Relaxed point defects in Hf3Cu3NiW2 (I4mm)

Each is one defect in a periodic cell, named by the atoms that it adds and removes. Nearby atoms may have rearranged, and its site needn't be the most stable one. Unless it was free, the lattice is the bulk crystal's, which may come from another functional.

One Hf vacancy (Cu27Hf26Ni9W18), relaxed in r2SCAN:
80
Lattice="9.7402 0 0 -4.8701 -4.8701 13.3014 0 -19.4804 26.6029" pbc="T T T"
Hf 1.625 -1.616 4.295
Hf 4.885 -1.638 4.26
Hf 8.133 -1.607 4.296
Ni -0.01 -3.279 5.564
Ni 3.232 -3.23 5.585
Ni 6.533 -3.207 5.596
Cu 1.597 -4.891 6.899
Cu 8.137 -4.884 6.923
Cu 4.895 -4.846 6.913
Hf -0.008 -3.23 8.34
Hf 3.219 -3.221 8.334
Hf 6.513 -3.228 8.346
W -1.611 -4.896 10.076
W 1.617 -4.887 10.078
W 4.868 -4.873 10.069
W -0.004 -6.498 11.545
W 3.255 -6.486 11.57
W 6.494 -6.495 11.559
Hf 1.626 -8.115 13.28
Hf 4.874 -8.114 13.292
Hf 8.111 -8.121 13.276
Hf -1.63 -4.869 13.297
Hf 1.627 -4.866 13.292
Cu 3.257 -9.756 14.826
Cu -0.006 -9.746 14.833
Cu 6.492 -9.744 14.832
Cu -3.246 -6.494 14.839
Cu -0.015 -6.484 14.826
Cu 3.271 -6.47 14.84
Cu 1.644 -8.097 16.036
Cu 1.623 -11.369 16.053
Cu 4.906 -11.402 16.102
Cu 8.097 -11.384 16.093
Cu -1.628 -8.117 16.053
Cu 4.871 -8.113 16.064
Hf 0.022 -9.718 17.572
Hf 3.232 -9.726 17.562
Hf 6.499 -9.745 17.577
Hf 6.508 -12.973 17.854
Ni 1.641 -11.379 18.887
Ni -1.531 -11.271 18.886
Ni 4.783 -11.273 18.864
Cu 3.313 -13.126 20.233
Cu -0.021 -13.013 20.201
Hf 1.641 -14.619 21.642
Hf 7.95 -14.551 21.579
Hf 4.93 -11.531 21.579
Hf -1.646 -11.387 21.632
Hf 1.649 -11.392 21.636
Cu 4.859 -14.622 21.785
W -0.026 -16.221 23.378
W 3.237 -16.244 23.409
W 6.475 -16.226 23.393
W -3.25 -12.99 23.436
W -0.016 -12.993 23.379
W 3.255 -13.005 23.393
W 4.866 -17.866 24.841
W -1.628 -14.615 24.847
W 1.614 -14.614 24.841
W 1.622 -17.859 24.868
W 8.115 -17.857 24.86
W 4.857 -14.624 24.858
Hf 0.012 -19.469 26.589
Hf 0.001 -16.24 26.598
Hf 3.239 -16.242 26.591
Hf 6.49 -16.24 26.578
Cu -1.623 -17.857 28.14
Cu 4.867 -17.859 28.133
Cu 1.635 -17.846 28.207
Cu 6.498 -19.48 29.366
Cu 0.052 -19.429 29.403
Cu 3.208 -19.445 29.403
Hf -1.615 -17.856 30.898
Hf 4.866 -17.851 30.879
Ni 3.337 -19.568 32.166
Ni -3.279 -19.49 32.167
Ni -0.026 -19.507 32.194
Cu 4.857 -21.084 33.526
Cu 1.484 -21.038 33.534
Cu -1.51 -20.99 33.572

One W vacancy (Cu27Hf27Ni9W17), relaxed in r2SCAN:
80
Lattice="9.7402 0 0 -4.8701 -4.8701 13.3014 0 -19.4804 26.6029" pbc="T T T"
Hf 1.623 -1.623 4.259
Hf 4.87 -1.628 4.268
Hf 8.117 -1.623 4.259
Ni 0 -3.244 5.574
Ni 3.242 -3.242 5.572
Ni 6.498 -3.242 5.572
Cu 1.606 -4.87 6.902
Cu 4.87 -4.87 6.902
Cu 8.134 -4.87 6.902
Hf 3.242 -3.242 8.339
Hf 6.498 -3.242 8.339
Hf 0 -3.232 8.372
W -1.63 -4.87 10.095
W 1.63 -4.87 10.095
W 4.87 -4.87 10.087
W 0 -6.48 11.578
W 3.24 -6.5 11.578
W 6.5 -6.5 11.578
Hf 1.579 -8.161 13.252
Hf 8.161 -8.161 13.252
Hf 4.87 -8.115 13.321
Hf 4.87 -4.87 13.296
Cu 3.224 -9.74 14.824
Cu 6.516 -9.74 14.824
Cu -3.221 -6.519 14.817
Cu 0 -6.516 14.824
Cu 3.221 -6.519 14.817
Cu 0 -9.74 14.856
Cu 1.621 -11.362 16.052
Cu 4.87 -11.357 16.062
Cu 8.119 -11.362 16.052
Cu -1.621 -8.119 16.052
Cu 1.621 -8.119 16.052
Cu 4.87 -8.124 16.062
Hf 0 -9.74 17.588
Hf 3.242 -9.74 17.57
Hf 6.498 -9.74 17.57
Ni -1.628 -11.369 18.874
Ni 1.628 -11.369 18.874
Ni 4.87 -11.367 18.876
Cu 0 -13.004 20.204
Cu 3.251 -12.992 20.185
Cu 6.489 -12.992 20.185
Hf -1.628 -11.368 21.64
Hf 1.628 -11.368 21.64
Hf 1.638 -14.61 21.673
Hf 4.87 -14.61 21.659
Hf 8.102 -14.61 21.673
Hf 4.87 -11.378 21.673
W 0 -16.24 23.397
W 0 -12.98 23.397
W 3.255 -16.225 23.462
W 6.485 -16.225 23.462
W -3.255 -12.995 23.462
W 3.255 -12.995 23.462
W 1.63 -17.85 24.879
W 4.87 -17.871 24.879
W 8.11 -17.85 24.879
W -1.61 -14.61 24.879
W 1.61 -14.61 24.879
Hf 3.245 -19.48 26.623
Hf 6.495 -19.48 26.623
Hf 0 -16.235 26.623
Hf 3.291 -16.189 26.554
Hf 6.449 -16.189 26.554
Cu -1.649 -17.832 28.119
Cu 1.649 -17.832 28.119
Cu 4.87 -17.835 28.125
Cu 0 -19.48 29.337
Cu 3.254 -19.48 29.364
Cu 6.487 -19.48 29.364
Hf -1.623 -17.857 30.862
Hf 1.623 -17.857 30.862
Hf 4.87 -17.853 30.871
Ni -3.244 -19.48 32.177
Ni 0 -19.48 32.178
Ni 3.244 -19.48 32.177
Cu -1.619 -21.099 33.487
Cu 1.619 -21.099 33.487
Cu 4.87 -21.086 33.505

One Ni vacancy (Cu27Hf27Ni8W18), relaxed in r2SCAN:
80
Lattice="9.7402 0 0 -4.8701 -4.8701 13.3014 0 -19.4804 26.6029" pbc="T T T"
Hf 1.607 -1.607 4.296
Hf 4.87 -1.623 4.26
Hf 8.134 -1.607 4.296
Ni 3.252 -3.252 5.55
Ni 6.488 -3.252 5.55
Ni 0 -3.231 5.577
Cu 1.631 -4.87 6.89
Cu 4.87 -4.87 6.882
Cu 8.109 -4.87 6.89
Hf 0 -3.247 8.343
Hf 3.251 -3.251 8.354
Hf 6.489 -3.251 8.354
W -1.624 -4.87 10.099
W 1.624 -4.87 10.099
W 4.87 -4.87 10.103
W 0 -6.494 11.569
W 3.245 -6.495 11.573
W 6.495 -6.495 11.573
Hf -1.622 -8.118 13.3
Hf 1.622 -8.118 13.3
Hf 4.87 -8.114 13.306
Hf 4.87 -4.87 13.299
Cu 0 -9.74 14.84
Cu 3.247 -9.74 14.834
Cu 6.493 -9.74 14.834
Cu -3.248 -6.493 14.843
Cu 0 -6.493 14.834
Cu 3.248 -6.493 14.843
Cu 1.642 -11.382 16.068
Cu 4.87 -11.373 16.069
Cu 8.099 -11.382 16.068
Cu -1.642 -8.099 16.068
Cu 1.642 -8.099 16.068
Cu 4.87 -8.108 16.069
Hf 0 -9.74 17.553
Hf 3.247 -9.74 17.562
Hf 6.494 -9.74 17.562
Ni -1.618 -11.358 18.851
Ni 1.618 -11.358 18.851
Ni 4.87 -11.379 18.878
Cu 0 -12.979 20.191
Cu 3.22 -12.96 20.206
Cu 6.52 -12.96 20.206
Hf 1.623 -14.61 21.645
Hf 4.87 -14.61 21.593
Hf 8.117 -14.61 21.645
Hf 4.87 -11.363 21.645
Hf -1.619 -11.359 21.655
Hf 1.619 -11.359 21.655
W 0 -16.234 23.401
W 3.251 -16.229 23.389
W 6.489 -16.229 23.389
W -3.251 -12.992 23.389
W 0 -12.987 23.401
W 3.251 -12.992 23.389
W 1.625 -17.856 24.875
W 4.87 -17.857 24.871
W 8.115 -17.856 24.875
W -1.624 -14.61 24.871
W 1.624 -14.61 24.871
W 4.87 -14.61 24.861
Hf 3.244 -19.48 26.607
Hf 6.496 -19.48 26.607
Hf -3.248 -16.233 26.602
Hf 0 -16.236 26.607
Hf 3.248 -16.233 26.602
Cu -1.623 -17.858 28.145
Cu 1.623 -17.858 28.145
Cu 4.87 -17.857 28.135
Cu 0 -19.48 29.374
Cu 3.237 -19.48 29.371
Cu 6.503 -19.48 29.371
Hf -1.607 -17.874 30.898
Hf 1.607 -17.874 30.898
Hf 4.87 -17.857 30.863
Ni -3.231 -19.48 32.18
Ni 3.231 -19.48 32.18
Cu -1.65 -21.13 33.507
Cu 1.65 -21.13 33.507
Cu 4.87 -21.111 33.493

One Cu vacancy (Cu26Hf27Ni9W18), relaxed in r2SCAN:
80
Lattice="9.7402 0 0 -4.8701 -4.8701 13.3014 0 -19.4804 26.6029" pbc="T T T"
Hf 0 0 0
Hf 1.614 -1.614 4.253
Hf 4.87 -1.629 4.275
Hf 8.126 -1.614 4.253
Ni 0 -3.236 5.563
Ni 3.156 -3.156 5.577
Ni 6.584 -3.156 5.577
Cu 1.615 -4.87 6.884
Cu 8.126 -4.87 6.884
Hf 3.282 -3.282 8.317
Hf 6.458 -3.282 8.317
Hf 0 -3.247 8.345
W -1.632 -4.87 10.086
W 1.632 -4.87 10.086
W 4.87 -4.87 10.128
W 0 -6.494 11.563
W 3.241 -6.499 11.575
W 6.499 -6.499 11.575
Hf -1.616 -8.124 13.305
Hf 1.616 -8.124 13.305
Hf 4.87 -8.123 13.297
Hf -1.617 -4.87 13.297
Hf 1.617 -4.87 13.297
Cu 3.241 -9.74 14.837
Cu 6.499 -9.74 14.837
Cu -3.229 -6.511 14.831
Cu 0 -6.499 14.837
Cu 3.229 -6.511 14.831
Cu 0 -9.74 14.912
Cu 4.87 -11.357 16.057
Cu 1.576 -11.316 16.107
Cu 8.165 -11.316 16.107
Cu -1.576 -8.165 16.107
Cu 1.576 -8.165 16.107
Cu 4.87 -8.124 16.057
Hf 3.241 -9.74 17.576
Hf 6.5 -9.74 17.576
Hf 0 -9.74 17.904
Ni -1.714 -11.454 18.878
Ni 1.714 -11.454 18.878
Ni 4.87 -11.374 18.865
Cu 0 -12.996 20.186
Cu 3.259 -13 20.207
Cu 6.481 -13 20.207
Hf 1.623 -14.61 21.647
Hf 8.117 -14.61 21.647
Hf 4.87 -11.363 21.647
Hf -1.588 -11.328 21.619
Hf 1.588 -11.328 21.619
Hf 4.87 -14.61 21.66
W 0 -16.242 23.387
W 3.239 -16.241 23.388
W 6.501 -16.241 23.388
W -3.239 -12.98 23.388
W 0 -12.978 23.387
W 3.239 -12.98 23.388
W 1.629 -17.852 24.876
W 4.87 -17.856 24.864
W 8.112 -17.852 24.876
W -1.624 -14.61 24.864
W 1.624 -14.61 24.864
W 4.87 -14.61 24.87
Hf -3.254 -16.226 26.607
Hf 0 -16.227 26.598
Hf 3.254 -16.226 26.607
Cu 4.87 -17.851 28.139
Cu -1.641 -17.839 28.132
Cu 1.641 -17.839 28.132
Cu 0 -19.48 29.335
Cu 3.253 -19.48 29.358
Cu 6.487 -19.48 29.358
Hf -1.614 -17.867 30.856
Hf 1.614 -17.867 30.856
Hf 4.87 -17.851 30.878
Ni -3.236 -19.48 32.166
Ni 0 -19.48 32.167
Ni 3.236 -19.48 32.166
Cu -1.611 -21.091 33.508
Cu 1.611 -21.091 33.508
Cu 4.87 -21.095 33.487
